Relaxed surfaces of W3Ta4Nb2 (I4/mmm)

Miller indices refer to the conventional cell with roughly a = 3.2 Å, c = 29.2 Å. A slab's termination, or an adsorbate's site, needn't be the most stable one. Unless it was free, the lattice is the bulk crystal's, which may come from another functional.

A (001) slab (2 Nb, 4 Ta and 3 W atoms), relaxed in RPBE:
9
Lattice="3.2737 0 0 0 3.2737 0 0 0 28.0561" pbc="T T F"
Nb 0 0 7.542
Ta 1.637 1.637 9.166
W 0 0 10.752
Ta 1.637 1.637 12.419
W 0 0 14.028
Ta 1.637 1.637 15.637
W 0 0 17.304
Ta 1.637 1.637 18.89
Nb 0 0 20.514

A (001) slab with CO added as an adsorbate (1 C, 8 Nb, 1 O, 16 Ta and 12 W atoms), relaxed in RPBE with the first 20 atoms held:
38
Lattice="6.5474 0 0 0 6.5474 0 0 0 28.0561" pbc="T T F"
Nb 0 0 6.292
Nb 3.274 0 6.292
Nb 0 3.274 6.292
Nb 3.274 3.274 6.292
Ta 1.637 1.637 7.916
Ta 4.911 1.637 7.916
Ta 1.637 4.911 7.916
Ta 4.911 4.911 7.916
W 0 0 9.502
W 3.274 0 9.502
W 0 3.274 9.502
W 3.274 3.274 9.502
Ta 1.637 1.637 11.169
Ta 4.911 1.637 11.169
Ta 1.637 4.911 11.169
Ta 4.911 4.911 11.169
W 0 0 12.778
W 3.274 0 12.778
W 0 3.274 12.778
W 3.274 3.274 12.778
Ta 1.638 1.637 14.387
Ta 4.911 1.637 14.406
Ta 1.638 4.911 14.402
Ta 4.914 4.911 14.41
W 6.53 3.285 16.049
W 6.53 6.536 16.049
W 3.287 3.279 16.06
W 3.287 6.542 16.06
Ta 1.639 1.637 17.547
Ta 4.906 1.637 17.676
Ta 1.631 4.91 17.65
Ta 4.901 4.91 17.677
Nb 0.096 0.037 19.305
Nb 0.096 3.236 19.305
Nb 3.152 0.08 19.356
Nb 3.152 3.193 19.356
C 1.503 1.637 19.931
O 2.673 1.637 20.771
